Ca4Mn4P4CN3 (I4mm)

Ca4Mn4P4CN3 was built from CaFePN (P4/nmm; itself a constructed crystal) by replacing 25% of the N by C in an ordered pattern, then replacing Fe by Mn.

Method
Our DFT code relaxed the cell in PBEsol, with our DFT code's soft PAW datasets, plane waves to 420 eV, Gaussian smearing of 0.1 eV. That geometry also served for the hybrid HSE06 (our DFT code). A copy was also relaxed with the machine-learned potential SevenNet-l3i5.

Computing times, on virtual CPUs of a shared AMD EPYC server
Method | k-points | One run
PBEsol (our DFT code) | 6×6×6 | 2.8 min on 1 CPU
r2SCAN (GPAW) | 6×6×6 | not given
HSE06 (our DFT code) | 6×6×6 | 6.1 min on 16 CPUs
SevenNet-l3i5 | n/a | under 1 s on 1 CPU
PBEsol+DMFT (w2dynamics) | 8×8×8 | not given
One run is the wall time to compute the 16-atom cell from scratch, at fixed geometry with those k-points, plus any analysis of its bands, orbitals and charges, which differs between methods. DMFT's k-points and times are for primitive cells, which can have fewer atoms, and one run covers its bands and all the iterations of its loop.

The formation energy's elemental references include diamond-cubic C, antiferromagnetic fcc Mn and orthorhombic P. HSE06 tends to make a metal's bands too wide and its moments too large, so a GGA is often nearer to measurement. The spins were started parallel, and another order may lie lower.

Structure
The crystal is tetragonal (I4mm). Its primitive cell in fractional coordinates:
a, b, c = 5.099, 5.099, 9.119 Å; α, β, γ = 106.24°, 106.24°, 90°
C 0.0686 0.0686 0.6372
N 0.5729 0.5729 0.6458
N 0.4284 0.9284 0.3569
N 0.9284 0.4284 0.3569
P 0.1697 0.1697 0.8394
P 0.6711 0.6711 0.8423
P 0.3303 0.8303 0.1606
P 0.8303 0.3303 0.1606
Ca 0.9243 0.9243 0.3486
Ca 0.4302 0.4302 0.3604
Ca 0.5707 0.0707 0.6414
Ca 0.0707 0.5707 0.6414
Mn 0.0019 0.0019 0.0022
Mn 0.5003 0.5003 0.0022
Mn 0.0019 0.5003 0.0022
Mn 0.5003 0.0019 0.0022

Stability
At 0 K, PBEsol finds no imaginary vibration at the zone centre.

Properties
Formation energy (eV/atom): PBEsol gives −0.843, SevenNet-l3i5 gives −0.716
Spin moment per atom (μB): PBEsol gives 0.28, HSE06 gives 0.54
Volume per atom (Å³): PBEsol gives 13.61, SevenNet-l3i5 gives 14.17
Bulk modulus (GPa): PBEsol gives 128, SevenNet-l3i5 gives 94

It has no band gap in PBEsol, and the states at the Fermi level are mainly Mn d. It has none in HSE06 either. Dynamical mean-field theory (PBEsol+DMFT in w2dynamics; U = 6.8 eV and J = 0.76 eV on Mn d; a static U of 6 eV on N p and 2 eV on P p) describes the paramagnet at 600 K. Such results depend on U and J, and some true Mott insulators stay metals. The paramagnet is a metal whose quasiparticles are damped, so its mass enhancement is rough. It has a mass enhancement of 2.5 and unscreened d moments of up to 1.1 μB.